Relaxed structures from a DFT study of Mn at the coincidence interface of Rh(111) with Al-terminated α-Al2O3(0001)

They can include metastable forms and reference structures, such as a clean host or a free molecule. Learned potentials proposed many of the starting structures, and made any amorphous part.

A periodic cell (MnRh107, net moment 2.2 μB), relaxed in r2SCAN:
108
Lattice="11.4019 0 0 0 11.4019 0 0 0 11.4019" pbc="T T T"
Rh 3.808 0 0
Mn 7.601 0 0
Rh 11.393 -0.001 0
Rh 1.9 1.9 0
Rh 5.703 1.898 0
Rh 9.499 1.897 0
Rh 0.006 3.807 0
Rh 3.794 3.807 0
Rh 7.601 3.792 0
Rh 1.9 5.701 0
Rh 5.701 5.701 0
Rh 9.501 5.701 0
Rh 0.006 7.595 0
Rh 3.794 7.595 0
Rh 7.601 7.609 0
Rh 1.9 9.502 0
Rh 5.703 9.504 0
Rh 9.498 9.503 0.001
Rh 1.899 0 1.9
Rh 5.703 0 1.898
Rh 9.499 0 1.898
Rh 3.802 1.9 1.9
Rh 7.601 1.898 1.898
Rh 11.4 1.9 1.9
Rh 1.9 3.8 1.903
Rh 5.701 3.799 1.9
Rh 9.501 3.799 1.9
Rh 0 5.701 1.903
Rh 3.8 5.7 1.903
Rh 7.601 5.701 1.9
Rh 1.9 7.601 1.903
Rh 5.7 7.603 1.9
Rh 9.501 7.602 1.901
Rh 3.801 9.502 1.901
Rh 7.601 9.503 1.898
Rh 11.4 9.501 1.9
Rh 0.006 0 3.807
Rh 3.794 0 3.807
Rh 7.601 0 3.793
Rh 1.9 1.902 3.801
Rh 5.7 1.9 3.799
Rh 9.501 1.9 3.799
Rh 3.802 3.799 3.8
Rh 7.601 3.807 3.807
Rh 11.4 3.799 3.799
Rh 1.9 5.701 3.802
Rh 5.698 5.701 3.801
Rh 9.503 5.7 3.801
Rh 3.802 7.602 3.799
Rh 7.601 7.595 3.807
Rh 11.4 7.602 3.8
Rh 1.9 9.499 3.801
Rh 5.701 9.502 3.799
Rh 9.501 9.502 3.799
Rh 1.9 0 5.701
Rh 5.701 -0.001 5.701
Rh 9.501 0 5.701
Rh 0 1.903 5.701
Rh 3.8 1.902 5.701
Rh 7.601 1.9 5.701
Rh 1.9 3.802 5.701
Rh 5.698 3.801 5.701
Rh 9.503 3.8 5.701
Rh 0.001 5.7 5.701
Rh 3.799 5.701 5.701
Rh 7.601 5.701 5.701
Rh 1.9 7.6 5.701
Rh 5.698 7.601 5.701
Rh 9.503 7.601 5.701
Rh -0.001 9.499 5.701
Rh 3.8 9.499 5.701
Rh 7.601 9.502 5.701
Rh 0.006 0 7.595
Rh 3.794 0 7.595
Rh 7.601 0 7.609
Rh 1.9 1.902 7.601
Rh 5.701 1.9 7.603
Rh 9.501 1.9 7.603
Rh 3.802 3.799 7.603
Rh 7.601 3.807 7.595
Rh 11.4 3.799 7.603
Rh 1.9 5.701 7.6
Rh 5.698 5.701 7.601
Rh 9.503 5.7 7.601
Rh 3.802 7.603 7.603
Rh 7.601 7.595 7.595
Rh 11.4 7.602 7.603
Rh 1.9 9.499 7.601
Rh 5.701 9.502 7.603
Rh 9.501 9.502 7.603
Rh 1.9 0 9.502
Rh 5.702 0 9.504
Rh 9.498 0 9.504
Rh 3.801 1.9 9.502
Rh 7.6 1.898 9.504
Rh 11.4 1.9 9.502
Rh 1.9 3.801 9.499
Rh 5.7 3.799 9.502
Rh 9.501 3.799 9.502
Rh -0.001 5.701 9.499
Rh 3.8 5.701 9.499
Rh 7.601 5.701 9.502
Rh 1.9 7.601 9.499
Rh 5.701 7.602 9.502
Rh 9.501 7.603 9.502
Rh 3.801 9.501 9.502
Rh 7.601 9.504 9.504
Rh 11.4 9.502 9.502

A periodic cell (MnRh108, net moment 1.8 μB), relaxed in r2SCAN:
109
Lattice="11.4019 0 0 0 11.4019 0 0 0 11.4019" pbc="T T T"
Rh 0.009 0.014 0.002
Rh 3.79 0.017 0.002
Rh 0.008 3.797 0
Rh 3.788 3.796 0.002
Mn 1.899 1.906 1.892
Rh 4.136 1.906 1.894
Rh 7.6 1.906 1.892
Rh 11.064 1.906 1.891
Rh 5.739 3.859 1.893
Rh 9.463 3.859 1.892
Rh 1.898 4.142 1.892
Rh 3.851 5.744 1.891
Rh 7.6 5.716 1.892
Rh 11.348 5.746 1.893
Rh 1.899 7.607 1.892
Rh 5.709 7.607 1.892
Rh 9.491 7.607 1.893
Rh 3.851 9.468 1.891
Rh 7.6 9.498 1.892
Rh 11.348 9.47 1.893
Rh 1.9 11.071 1.893
Rh 5.737 11.355 1.892
Rh 9.462 11.355 1.892
Rh 0.009 0.016 3.782
Rh 3.79 0.015 3.784
Rh 5.738 1.906 3.845
Rh 9.463 1.906 3.845
Rh 0.008 3.796 3.783
Rh 3.789 3.798 3.782
Rh 7.6 3.819 3.805
Rh 1.899 5.744 3.845
Rh 5.709 5.716 3.803
Rh 9.492 5.716 3.804
Rh 3.812 7.607 3.805
Rh 7.6 7.607 3.791
Rh 11.388 7.607 3.805
Rh 1.898 9.469 3.845
Rh 5.709 9.497 3.803
Rh 9.491 9.498 3.804
Rh 7.6 11.394 3.805
Rh 1.899 1.907 4.128
Rh 3.852 1.905 5.73
Rh 7.6 1.906 5.702
Rh 11.348 1.907 5.731
Rh 5.708 3.817 5.701
Rh 9.491 3.817 5.702
Rh 1.899 3.859 5.731
Rh 3.809 5.716 5.702
Rh 7.6 5.711 5.697
Rh 11.389 5.716 5.703
Rh 1.899 7.607 5.702
Rh 5.704 7.606 5.697
Rh 9.496 7.607 5.697
Rh 3.809 9.498 5.702
Rh 7.6 9.503 5.697
Rh 11.39 9.498 5.702
Rh 1.899 11.355 5.73
Rh 5.709 11.398 5.702
Rh 9.491 11.397 5.702
Rh 7.6 0.005 7.593
Rh 1.899 1.906 7.593
Rh 5.708 1.907 7.593
Rh 9.491 1.905 7.593
Rh 3.812 3.819 7.593
Rh 7.6 3.807 7.593
Rh 11.388 3.819 7.593
Rh 1.899 5.716 7.593
Rh 5.703 5.711 7.593
Rh 9.496 5.711 7.593
Rh -0.001 7.608 7.593
Rh 3.799 7.606 7.593
Rh 7.6 7.607 7.593
Rh 1.899 9.498 7.593
Rh 5.704 9.503 7.593
Rh 9.496 9.503 7.593
Rh 3.812 11.395 7.593
Rh 11.388 11.395 7.593
Rh 3.852 1.905 9.455
Rh 7.6 1.906 9.484
Rh 11.348 1.907 9.455
Rh 5.709 3.817 9.484
Rh 9.491 3.816 9.484
Rh 1.899 3.859 9.456
Rh 3.81 5.716 9.485
Rh 7.6 5.711 9.49
Rh 11.391 5.717 9.484
Rh 1.899 7.607 9.484
Rh 5.704 7.607 9.489
Rh 9.496 7.608 9.49
Rh 3.811 9.498 9.484
Rh 7.6 9.503 9.49
Rh 11.39 9.498 9.484
Rh 1.898 11.355 9.455
Rh 5.709 11.397 9.484
Rh 9.491 11.397 9.485
Rh 1.898 1.906 11.057
Rh 5.737 1.906 11.341
Rh 9.462 1.906 11.341
Rh 1.899 5.745 11.342
Rh 1.899 9.47 11.341
Rh 7.6 3.819 11.381
Rh 5.708 5.715 11.382
Rh 9.492 5.716 11.384
Rh 3.812 7.607 11.381
Rh 7.6 7.607 11.395
Rh 11.388 7.607 11.381
Rh 5.708 9.498 11.382
Rh 9.491 9.499 11.383
Rh 7.6 11.395 11.381

A periodic cell (Al32MnO48Rh83, net moment 6.2 μB), relaxed in r2SCAN with the first 28 atoms held:
164
Lattice="8.0621 4.6547 0 -8.0621 4.6547 0 0 0 24.9" pbc="T T T"
O 1.308 0.843 20.363
O 2.65 3.04 20.363
O 0.077 3.103 20.363
O -2.723 3.17 20.363
O 5.339 3.17 20.363
O -3.954 5.43 20.363
O -1.381 5.367 20.363
O 4.108 5.43 20.363
O 6.681 5.367 20.363
O 1.308 5.498 20.363
O 2.65 7.694 20.363
O 0.077 7.758 20.363
Al -1.342 2.329 20.955
Al -5.374 4.656 20.955
Al 2.689 4.656 20.955
Al -1.342 6.983 20.955
Rh 0.012 1.549 23.277
Rh 2.687 1.564 23.277
Rh -4.019 3.876 23.277
Rh -1.344 3.892 23.277
Rh 1.336 3.872 23.277
Rh 4.043 3.876 23.277
Rh 6.718 3.892 23.277
Rh -2.695 6.2 23.277
Rh 0.012 6.203 23.277
Rh 2.687 6.219 23.277
Rh 5.367 6.2 23.277
Rh 1.336 8.527 23.277
Rh -1.343 0.789 0.542
Rh -5.373 3.116 0.541
Rh -2.677 3.095 0.542
Rh -0.012 3.098 0.541
Rh 2.688 3.116 0.541
Rh -6.708 5.422 0.543
Rh -4.043 5.426 0.54
Rh -1.343 5.444 0.543
Rh 1.354 5.423 0.541
Rh 4.019 5.425 0.542
Rh -2.677 7.75 0.541
Rh -0.012 7.753 0.54
Rh 0.001 0 2.711
Rh -4.032 2.327 2.712
Rh -1.343 2.328 2.734
Rh 1.344 2.327 2.709
Rh 4.031 2.328 2.712
Rh -5.372 4.654 2.735
Rh -2.687 4.656 2.709
Rh 0 4.656 2.712
Rh 2.685 4.654 2.735
Rh 5.373 4.655 2.709
Rh -1.344 6.986 2.735
Rh 1.343 6.982 2.709
Rh -2.686 1.552 4.924
Rh -0.001 1.553 4.923
Rh 2.684 1.555 4.922
Rh -4.035 3.881 4.916
Rh -1.345 3.878 4.923
Rh 1.347 3.881 4.916
Rh 4.036 3.88 4.922
Rh -2.688 6.203 4.923
Rh 0.002 6.202 4.921
Rh 2.689 6.21 4.921
Rh -1.344 8.53 4.916
Rh 1.339 8.535 4.922
Rh -1.343 0.777 7.121
Rh 1.339 0.777 7.131
Rh -5.375 3.106 7.124
Rh -2.687 3.103 7.121
Rh -0.001 3.103 7.121
Rh 2.69 3.106 7.124
Rh -4.035 5.431 7.124
Rh -1.343 5.426 7.13
Rh 1.347 5.43 7.125
Rh 4.034 5.434 7.13
Rh -2.686 7.755 7.124
Rh -0.003 7.756 7.124
Rh -0.005 0.01 9.322
Rh -4.021 2.327 9.322
Mn -1.344 2.328 9.303
Rh 1.332 2.327 9.288
Rh 4.031 2.327 9.321
Rh -2.682 4.644 9.287
Rh -0.006 4.646 9.322
Rh -5.374 4.654 9.302
Rh 2.685 4.654 9.302
Rh 5.38 4.664 9.288
Rh -1.345 6.984 9.302
Rh 1.343 6.982 9.288
Rh 0.007 1.618 11.464
Rh 1.406 3.826 11.481
Rh 6.639 3.849 11.48
Rh -1.408 3.853 11.463
Rh -4.019 3.959 11.481
Rh 4.026 3.961 11.48
Rh -5.446 6.161 11.48
Rh -2.616 6.168 11.48
Rh 2.606 6.159 11.485
Rh 5.427 6.165 11.464
Rh -0.002 6.299 11.484
Rh 1.423 8.487 11.484
Al 0.001 0.009 13.422
Al -4.023 2.323 13.423
Al 4.031 2.328 13.422
Al -0.008 4.651 13.422
O 2.569 1.523 13.814
O 0.03 1.672 13.828
O -1.462 3.845 13.827
O 1.426 3.794 13.812
O 6.603 3.851 13.812
O -3.998 3.994 13.813
O 4.065 3.997 13.814
O -2.603 6.119 13.814
O 5.464 6.121 13.827
O 2.572 6.178 13.811
O 0.033 6.321 13.811
O 1.427 8.448 13.811
Al -1.343 2.328 14.802
Al -5.374 4.655 14.79
Al 2.687 4.655 14.79
Al -1.343 6.983 14.79
Al 1.344 6.983 15.049
Al 1.341 2.328 15.052
Al -2.685 4.653 15.052
Al 5.376 4.658 15.052
O -1.338 0.873 15.986
O -2.606 3.051 15.986
O -0.085 3.06 15.987
O -5.368 3.2 15.976
O 2.693 3.201 15.977
O -6.635 5.376 15.979
O -4.117 5.387 15.977
O 1.425 5.378 15.976
O 3.943 5.387 15.979
O -1.337 5.53 15.979
O -2.605 7.705 15.977
O -0.086 7.715 15.976
Al 0.001 0 16.916
Al -4.031 2.328 16.916
Al 4.032 2.328 16.914
Al 0.001 4.656 16.916
Al -1.343 2.328 17.399
Al -5.374 4.656 17.394
Al 2.689 4.656 17.394
Al -1.343 6.982 17.394
O 0.021 1.445 18.189
O 2.771 1.623 18.186
O -4.012 3.773 18.187
O 4.052 3.773 18.185
O 1.243 3.917 18.187
O 6.803 3.949 18.187
O -1.26 3.951 18.189
O 0.021 6.101 18.186
O -2.789 6.244 18.186
O 5.273 6.244 18.189
O 2.771 6.277 18.186
O 1.243 8.571 18.186
Al 1.345 2.329 19.242
Al -2.687 4.656 19.242
Al 5.376 4.655 19.242
Al 1.345 6.983 19.242
Al 0.001 0.001 19.494
Al -4.03 2.328 19.494
Al 4.032 2.328 19.494
Al 0.001 4.656 19.494

A periodic cell (Al32MnO48Rh83, net moment 5.9 μB), relaxed in r2SCAN with the first 28 atoms held:
164
Lattice="8.0621 4.6547 0 -8.0621 4.6547 0 0 0 24.9" pbc="T T T"
O 1.308 0.843 20.363
O 2.65 3.04 20.363
O 0.077 3.103 20.363
O -2.723 3.17 20.363
O 5.339 3.17 20.363
O -3.954 5.43 20.363
O -1.381 5.367 20.363
O 4.108 5.43 20.363
O 6.681 5.367 20.363
O 1.308 5.498 20.363
O 2.65 7.694 20.363
O 0.077 7.758 20.363
Al -1.342 2.329 20.955
Al -5.374 4.656 20.955
Al 2.689 4.656 20.955
Al -1.342 6.983 20.955
Rh 0.012 1.549 23.277
Rh 2.687 1.564 23.277
Rh -4.019 3.876 23.277
Rh -1.344 3.892 23.277
Rh 1.336 3.872 23.277
Rh 4.043 3.876 23.277
Rh 6.718 3.892 23.277
Rh -2.695 6.2 23.277
Rh 0.012 6.203 23.277
Rh 2.687 6.219 23.277
Rh 5.367 6.2 23.277
Rh 1.336 8.527 23.277
Rh -1.343 0.788 0.543
Rh -5.374 3.116 0.541
Rh -2.677 3.096 0.541
Rh -0.01 3.098 0.542
Rh 2.687 3.115 0.543
Rh -6.708 5.424 0.543
Rh -4.041 5.426 0.542
Rh -1.343 5.443 0.541
Rh 1.353 5.424 0.542
Rh 4.02 5.425 0.54
Rh -2.677 7.752 0.541
Rh -0.011 7.753 0.541
Rh -0.001 0 2.712
Rh -4.031 2.328 2.711
Rh -1.344 2.326 2.729
Rh 1.344 2.328 2.714
Rh 4.031 2.327 2.712
Rh -5.373 4.655 2.729
Rh -2.685 4.654 2.715
Rh 0.001 4.656 2.711
Rh 2.687 4.657 2.729
Rh 5.372 4.653 2.715
Rh -1.344 6.982 2.73
Rh 1.343 6.986 2.715
Rh -2.684 1.555 4.923
Rh 0.001 1.553 4.924
Rh 2.685 1.552 4.923
Rh -4.035 3.88 4.922
Rh -1.349 3.882 4.915
Rh 1.344 3.878 4.924
Rh 4.035 3.881 4.915
Rh -2.691 6.21 4.922
Rh -0.001 6.202 4.922
Rh 2.687 6.202 4.922
Rh -1.34 8.535 4.922
Rh 1.343 8.529 4.915
Rh -1.338 0.779 7.13
Rh 1.344 0.775 7.122
Rh -2.689 3.105 7.124
Rh -0.001 3.104 7.121
Rh 2.688 3.104 7.122
Rh 5.376 3.105 7.125
Rh -4.037 5.434 7.13
Rh -1.345 5.432 7.125
Rh 1.344 5.425 7.13
Rh 4.032 5.431 7.123
Rh 0 7.757 7.125
Rh 2.687 7.756 7.123
Rh 0.004 0.009 9.322
Rh -4.032 2.328 9.321
Rh -1.333 2.329 9.3
Mn 1.343 2.327 9.296
Rh 4.021 2.326 9.322
Rh 0.005 4.646 9.322
Rh 2.681 4.645 9.3
Rh -5.382 4.665 9.3
Rh -2.687 4.653 9.288
Rh 5.373 4.654 9.288
Rh -1.344 6.982 9.301
Rh 1.343 6.983 9.289
Rh -0.006 1.621 11.466
Rh -6.644 3.846 11.48
Rh -1.412 3.828 11.48
Rh 1.405 3.847 11.466
Rh 6.634 3.835 11.485
Rh -4.026 3.961 11.48
Rh 4.019 3.961 11.48
Rh -5.435 6.167 11.466
Rh -2.61 6.156 11.484
Rh 2.61 6.171 11.479
Rh 5.442 6.158 11.48
Rh 0.002 6.299 11.484
Al 0 0.007 13.422
Al -4.031 2.328 13.422
Al 4.025 2.324 13.422
Al 0.006 4.652 13.422
O 2.566 1.527 13.828
O 0.039 1.67 13.827
O 1.426 3.787 13.828
O -1.459 3.851 13.815
O 6.602 3.851 13.811
O -3.998 3.997 13.814
O 4.065 3.994 13.815
O -2.604 6.12 13.812
O 5.46 6.12 13.815
O 2.57 6.176 13.814
O 0.034 6.322 13.812
O 1.427 8.448 13.815
Al -1.341 2.328 14.793
Al -5.375 4.657 14.793
Al 2.687 4.653 14.793
Al -1.343 6.982 14.789
Al 1.344 2.328 15.057
Al -2.687 4.655 15.05
Al 5.375 4.655 15.05
Al 1.344 6.983 15.05
O -1.338 0.873 15.979
O -2.606 3.05 15.977
O -0.089 3.06 15.986
O -5.368 3.2 15.977
O 2.694 3.203 15.986
O -6.635 5.376 15.986
O -4.116 5.387 15.98
O 1.425 5.379 15.98
O 3.945 5.388 15.977
O -1.337 5.529 15.977
O -2.605 7.704 15.977
O -0.087 7.715 15.977
Al 0 0 16.916
Al -4.03 2.328 16.915
Al 4.033 2.328 16.916
Al 0.001 4.656 16.916
Al -1.342 2.329 17.395
Al -5.375 4.656 17.395
Al 2.689 4.654 17.395
Al -1.343 6.983 17.394
O 0.02 1.445 18.188
O 2.772 1.623 18.188
O -4.011 3.773 18.186
O 4.053 3.773 18.187
O 1.242 3.917 18.188
O 6.802 3.95 18.186
O -1.26 3.951 18.187
O 0.02 6.101 18.186
O -2.788 6.244 18.186
O 5.274 6.244 18.186
O 2.772 6.277 18.186
O 1.242 8.57 18.187
Al 1.345 2.329 19.243
Al -2.686 4.655 19.242
Al 5.376 4.656 19.242
Al 1.345 6.983 19.242
Al 0.001 0.001 19.494
Al -4.03 2.328 19.494
Al 4.032 2.328 19.494
Al 0.001 4.656 19.494

A periodic cell (Al32MnO48Rh83, net moment 5.8 μB), relaxed in r2SCAN with the first 28 atoms held:
164
Lattice="8.0621 4.6547 0 -8.0621 4.6547 0 0 0 24.9" pbc="T T T"
O 1.308 0.843 20.363
O 2.65 3.04 20.363
O 0.077 3.103 20.363
O -2.723 3.17 20.363
O 5.339 3.17 20.363
O -3.954 5.43 20.363
O -1.381 5.367 20.363
O 4.108 5.43 20.363
O 6.681 5.367 20.363
O 1.308 5.498 20.363
O 2.65 7.694 20.363
O 0.077 7.758 20.363
Al -1.342 2.329 20.955
Al -5.374 4.656 20.955
Al 2.689 4.656 20.955
Al -1.342 6.983 20.955
Rh 0.012 1.549 23.277
Rh 2.687 1.564 23.277
Rh -4.019 3.876 23.277
Rh -1.344 3.892 23.277
Rh 1.336 3.872 23.277
Rh 4.043 3.876 23.277
Rh 6.718 3.892 23.277
Rh -2.695 6.2 23.277
Rh 0.012 6.203 23.277
Rh 2.687 6.219 23.277
Rh 5.367 6.2 23.277
Rh 1.336 8.527 23.277
Rh -1.342 0.788 0.542
Rh -5.373 3.115 0.543
Rh -2.678 3.095 0.541
Rh -0.012 3.1 0.542
Rh 2.689 3.115 0.541
Rh -6.71 5.422 0.542
Rh -4.043 5.426 0.54
Rh -1.342 5.443 0.541
Rh 1.353 5.422 0.541
Rh 4.019 5.427 0.541
Rh -2.679 7.75 0.543
Rh -0.012 7.754 0.542
Rh 0 0 2.716
Rh -4.028 2.326 2.717
Rh -1.343 2.329 2.728
Rh 1.343 2.329 2.708
Rh 4.028 2.326 2.717
Rh -5.374 4.654 2.729
Rh -2.687 4.655 2.708
Rh 0 4.658 2.717
Rh 2.688 4.655 2.73
Rh 5.374 4.654 2.708
Rh -1.345 6.983 2.729
Rh 1.344 6.983 2.708
Rh -2.691 1.554 4.916
Rh 0.001 1.55 4.923
Rh 2.69 1.554 4.915
Rh -6.72 3.88 4.924
Rh -4.034 3.883 4.921
Rh -1.346 3.875 4.922
Rh 1.345 3.875 4.922
Rh 4.035 3.883 4.922
Rh 6.719 3.88 4.923
Rh -2.683 6.208 4.923
Rh 0 6.202 4.916
Rh 2.682 6.208 4.922
Rh -1.341 0.775 7.124
Rh 1.342 0.774 7.124
Rh -5.379 3.107 7.13
Rh -2.689 3.102 7.125
Rh -0.001 3.098 7.13
Rh 2.69 3.103 7.125
Rh 5.38 3.106 7.13
Rh -4.032 5.434 7.124
Rh -1.341 5.429 7.124
Rh 1.343 5.428 7.125
Rh 4.029 5.434 7.125
Rh -0.001 7.761 7.124
Rh -4.031 2.327 9.321
Rh -1.34 2.32 9.301
Rh 1.339 2.321 9.288
Rh 4.03 2.327 9.321
Rh -5.383 4.655 9.301
Rh -2.688 4.654 9.286
Rh 0 4.656 9.321
Rh 2.687 4.655 9.3
Rh 5.382 4.654 9.288
Rh -1.34 6.989 9.301
Rh 1.34 6.989 9.288
Mn 0 0 9.362
Rh 2.604 1.505 11.482
Rh 0 1.656 11.485
Rh -1.421 3.842 11.48
Rh 1.417 3.839 11.481
Rh 6.627 3.827 11.484
Rh -4.026 3.962 11.48
Rh 4.027 3.962 11.481
Rh -2.62 6.159 11.48
Rh 2.614 6.161 11.481
Rh 5.454 6.158 11.482
Rh 0 6.3 11.482
Rh 1.432 8.48 11.485
Al 0.001 0.001 13.412
Al -4.031 2.328 13.419
Al 4.031 2.328 13.419
Al 0 4.655 13.419
O 2.57 1.523 13.814
O 0.034 1.664 13.819
O 1.428 3.792 13.816
O -1.46 3.85 13.816
O 6.605 3.853 13.818
O -3.998 3.996 13.816
O 4.065 3.995 13.816
O -2.603 6.12 13.816
O 5.459 6.12 13.814
O 2.57 6.178 13.816
O 0.034 6.323 13.814
O 1.424 8.449 13.819
Al -1.343 2.327 14.793
Al -5.375 4.655 14.793
Al 2.688 4.655 14.793
Al -1.343 6.984 14.793
Al 1.344 2.327 15.052
Al -2.687 4.655 15.051
Al 5.376 4.655 15.051
Al 1.344 6.983 15.052
O -1.338 0.874 15.981
O -2.605 3.05 15.979
O -0.086 3.06 15.979
O -5.369 3.201 15.979
O 2.694 3.201 15.979
O -6.635 5.378 15.981
O -4.118 5.388 15.979
O 1.426 5.378 15.979
O 3.945 5.388 15.979
O -1.337 5.529 15.979
O -2.605 7.705 15.979
O -0.087 7.714 15.981
Al 0.001 0.001 16.916
Al -4.03 2.328 16.916
Al 4.032 2.328 16.916
Al 0.001 4.655 16.916
Al -1.343 2.328 17.395
Al -5.374 4.656 17.395
Al 2.688 4.655 17.395
Al -1.342 6.983 17.395
O 0.02 1.446 18.186
O 2.772 1.623 18.187
O -4.011 3.773 18.186
O 4.052 3.773 18.186
O -1.26 3.95 18.186
O 1.242 3.917 18.186
O 6.802 3.95 18.187
O 0.021 6.1 18.186
O -2.788 6.244 18.186
O 5.273 6.244 18.186
O 2.771 6.277 18.186
O 1.242 8.571 18.186
Al 1.345 2.329 19.243
Al -2.686 4.656 19.243
Al 5.376 4.656 19.243
Al 1.345 6.983 19.243
Al 0.001 0.001 19.494
Al -4.03 2.328 19.494
Al 4.032 2.328 19.494
Al 0.001 4.656 19.494

A periodic cell (Al32MnO48Rh83, net moment 0.7 μB), relaxed in r2SCAN with the first 28 atoms held:
164
Lattice="8.0621 4.6547 0 -8.0621 4.6547 0 0 0 24.9" pbc="T T T"
O 1.308 0.843 20.363
O 2.65 3.04 20.363
O 0.077 3.103 20.363
O -2.723 3.17 20.363
O 5.339 3.17 20.363
O -3.954 5.43 20.363
O -1.381 5.367 20.363
O 4.108 5.43 20.363
O 6.681 5.367 20.363
O 1.308 5.498 20.363
O 2.65 7.694 20.363
O 0.077 7.758 20.363
Al -1.342 2.329 20.955
Al -5.374 4.656 20.955
Al 2.689 4.656 20.955
Al -1.342 6.983 20.955
Rh 0.012 1.549 23.277
Rh 2.687 1.564 23.277
Rh -4.019 3.876 23.277
Rh -1.344 3.892 23.277
Rh 1.336 3.872 23.277
Rh 4.043 3.876 23.277
Rh 6.718 3.892 23.277
Rh -2.695 6.2 23.277
Rh 0.012 6.203 23.277
Rh 2.687 6.219 23.277
Rh 5.367 6.2 23.277
Rh 1.336 8.527 23.277
Rh -1.339 0.786 0.541
Rh -5.369 3.113 0.542
Rh -2.674 3.093 0.54
Rh -0.008 3.096 0.542
Rh 2.693 3.114 0.542
Rh -6.705 5.421 0.542
Rh -4.038 5.424 0.542
Rh -1.339 5.44 0.542
Rh 1.357 5.42 0.542
Rh 4.024 5.424 0.54
Rh -2.674 7.748 0.542
Rh -0.007 7.752 0.542
Rh -4.023 2.324 2.714
Rh -1.337 2.324 2.731
Rh 1.351 2.324 2.71
Rh -8.054 4.65 2.716
Rh -5.367 4.651 2.73
Rh -2.68 4.653 2.712
Rh 0.007 4.651 2.713
Rh 2.694 4.65 2.733
Rh 5.382 4.652 2.711
Rh -4.024 6.979 2.713
Rh -1.336 6.979 2.73
Rh 1.351 6.978 2.71
Rh -2.677 1.546 4.926
Rh 0.011 1.544 4.92
Rh -6.706 3.872 4.926
Rh -4.02 3.873 4.919
Rh -1.334 3.873 4.919
Rh 1.352 3.872 4.926
Rh 4.041 3.873 4.919
Rh -5.365 6.201 4.921
Rh -2.677 6.202 4.925
Rh 0.01 6.2 4.921
Rh 2.697 6.2 4.919
Rh -1.333 8.529 4.92
Rh -1.331 0.769 7.122
Rh -5.366 3.099 7.113
Rh -2.675 3.095 7.124
Rh 0.017 3.1 7.11
Rh 2.706 3.098 7.126
Rh -6.707 5.426 7.126
Rh -4.021 5.42 7.126
Rh -1.329 5.419 7.126
Rh 1.359 5.426 7.126
Rh 4.043 5.425 7.124
Rh -2.675 7.742 7.11
Rh 0.007 7.75 7.126
Rh -4.009 2.315 9.329
Rh -1.339 2.312 9.3
Rh 1.356 2.323 9.286
Rh -8.049 4.648 9.322
Rh -5.363 4.643 9.3
Rh -2.672 4.641 9.291
Rh 0.017 4.641 9.322
Rh 2.705 4.648 9.304
Rh 5.391 4.658 9.287
Rh -4.011 6.973 9.322
Rh -1.335 6.973 9.3
Rh 1.36 6.977 9.286
Rh 0.022 1.615 11.469
Rh -1.403 3.829 11.477
Rh 1.427 3.827 11.481
Rh -4.001 3.918 11.493
Rh 4.046 3.951 11.475
Mn 5.484 6.136 11.549
Rh -5.421 6.154 11.487
Rh -2.604 6.154 11.482
Rh 2.665 6.161 11.491
Rh 0.023 6.27 11.486
Rh -1.392 8.483 11.469
Rh 1.432 8.479 11.482
Al 4.031 2.328 13.418
Al -8.056 4.651 13.407
Al 0.001 4.658 13.419
Al -4.077 2.355 13.506
O 2.567 1.531 13.825
O 0.027 1.664 13.813
O 1.422 3.789 13.823
O -1.463 3.854 13.811
O 6.601 3.86 13.815
O -4 4.025 13.828
O 4.062 3.998 13.813
O -2.603 6.125 13.821
O 5.442 6.137 13.763
O 2.543 6.166 13.827
O 0.028 6.324 13.825
O 1.43 8.446 13.826
Al -1.352 2.329 14.78
Al 2.681 4.647 14.799
Al -5.383 4.669 14.804
Al -1.347 6.99 14.794
Al 5.37 4.657 15.042
Al 1.335 2.33 15.052
Al -2.688 4.666 15.056
Al 1.332 6.982 15.062
O -1.347 0.878 15.968
O -2.616 3.05 15.966
O -0.097 3.061 15.978
O -5.369 3.2 15.976
O 2.689 3.203 15.985
O -6.643 5.382 15.985
O -4.122 5.391 15.99
O 1.422 5.376 15.989
O 3.944 5.396 15.967
O -1.341 5.533 15.984
O -2.61 7.71 15.978
O -0.093 7.718 15.985
Al -0.006 0.004 16.916
Al -4.033 2.329 16.92
Al 4.03 2.333 16.919
Al -0.005 4.655 16.919
Al -1.345 2.33 17.391
Al -5.375 4.66 17.402
Al 2.681 4.655 17.399
Al -1.344 6.984 17.398
O 0.016 1.446 18.184
O 2.769 1.626 18.19
O -4.012 3.773 18.187
O 4.049 3.777 18.185
O 1.237 3.915 18.188
O -1.265 3.95 18.184
O 6.799 3.953 18.185
O 0.018 6.101 18.188
O -2.791 6.247 18.188
O 5.272 6.245 18.183
O 2.77 6.278 18.186
O 1.24 8.572 18.186
Al 1.343 2.329 19.246
Al -2.687 4.656 19.245
Al 5.375 4.656 19.244
Al 1.344 6.984 19.245
Al 0.001 0.001 19.495
Al -4.03 2.329 19.497
Al 4.032 2.329 19.497
Al 0.001 4.656 19.497
